Relaxed structures from a DFT study of gaseous AlMe2(NiPr2); name: (diisopropylamido)dimethylaluminium

They can include metastable forms and fragments. An ion may have rearranged or come apart. Learned potentials proposed many of the starting structures.

The neutral form of AlMe2(NiPr2) (1 Al, 8 C, 20 H and 1 N atoms, singlet), relaxed in ωB97X-D3(BJ):
30
pbc="F F F"
Al -0.805 0.817 1.225
C -2.027 -0.111 2.442
H -2.832 -0.639 1.902
H -2.506 0.592 3.143
H -1.505 -0.872 3.049
C -0.543 2.747 1.41
H -0.553 3.035 2.475
H 0.383 3.14 0.964
H -1.383 3.286 0.936
C 0.267 1.45 -1.906
C 0.927 0.366 -1.048
C 2.235 0.861 -0.42
N 0.001 -0.157 -0.035
C -0.266 -1.6 -0.103
C -0.998 -2.002 -1.39
C 0.992 -2.449 0.119
H -0.644 1.058 -2.383
H 0.948 1.806 -2.696
H -0.017 2.319 -1.292
H 1.192 -0.46 -1.729
H 2.715 0.056 0.156
H 2.944 1.209 -1.19
H 2.044 1.702 0.266
H -0.95 -1.827 0.732
H -1.929 -1.426 -1.498
H -0.379 -1.819 -2.284
H -1.252 -3.074 -1.379
H 0.74 -3.522 0.143
H 1.473 -2.184 1.073
H 1.729 -2.302 -0.687

The cation of AlMe2(NiPr2) (1 Al, 8 C, 20 H and 1 N atoms, charge +1, doublet), relaxed in ωB97X-D3(BJ):
30
pbc="F F F"
Al 1.371 0.503 0.37
C 1.804 2.152 -0.527
H 2.228 1.958 -1.528
H 2.564 2.72 0.035
H 0.927 2.804 -0.667
C 2.257 -0.658 1.625
H 2.016 -1.721 1.464
H 3.351 -0.545 1.564
H 1.968 -0.413 2.662
C -1.242 1.232 1.692
C -1.492 0 0.824
C -1.588 -1.295 1.656
N -0.388 -0.143 -0.105
C -0.609 -0.773 -1.392
C -1.089 0.309 -2.379
C 0.693 -1.433 -1.841
H -1.187 2.15 1.088
H -2.047 1.358 2.429
H -0.307 1.122 2.276
H -2.423 0.115 0.243
H -1.742 -2.175 1.016
H -2.446 -1.212 2.339
H -0.677 -1.445 2.255
H -1.409 -1.525 -1.279
H -1.295 -0.165 -3.35
H -2.012 0.794 -2.031
H -0.316 1.08 -2.523
H 1.019 -2.211 -1.134
H 0.572 -1.9 -2.828
H 1.5 -0.683 -1.955

The anion of AlMe2(NiPr2) (1 Al, 8 C, 20 H and 1 N atoms, charge -1, doublet), relaxed in ωB97X-D3(BJ):
30
pbc="F F F"
Al -0.373 0.684 1.641
C -2.136 -0.039 2.283
H -2.885 0.009 1.466
H -2.51 0.589 3.113
H -2.109 -1.078 2.653
C -0.492 2.681 1.444
H -0.743 3.122 2.426
H 0.427 3.18 1.091
H -1.31 2.95 0.746
C 0.19 1.416 -1.829
C 0.937 0.354 -1.004
C 2.271 0.91 -0.485
N 0.107 -0.186 0.063
C -0.166 -1.613 -0.02
C -1.032 -1.987 -1.236
C 1.096 -2.492 0.048
H -0.743 0.992 -2.235
H 0.805 1.786 -2.67
H -0.081 2.272 -1.194
H 1.192 -0.459 -1.71
H 2.831 0.125 0.046
H 2.898 1.301 -1.308
H 2.094 1.726 0.233
H -0.762 -1.863 0.873
H -1.967 -1.405 -1.221
H -0.512 -1.769 -2.185
H -1.286 -3.062 -1.236
H 0.837 -3.565 0.075
H 1.668 -2.246 0.957
H 1.753 -2.332 -0.824
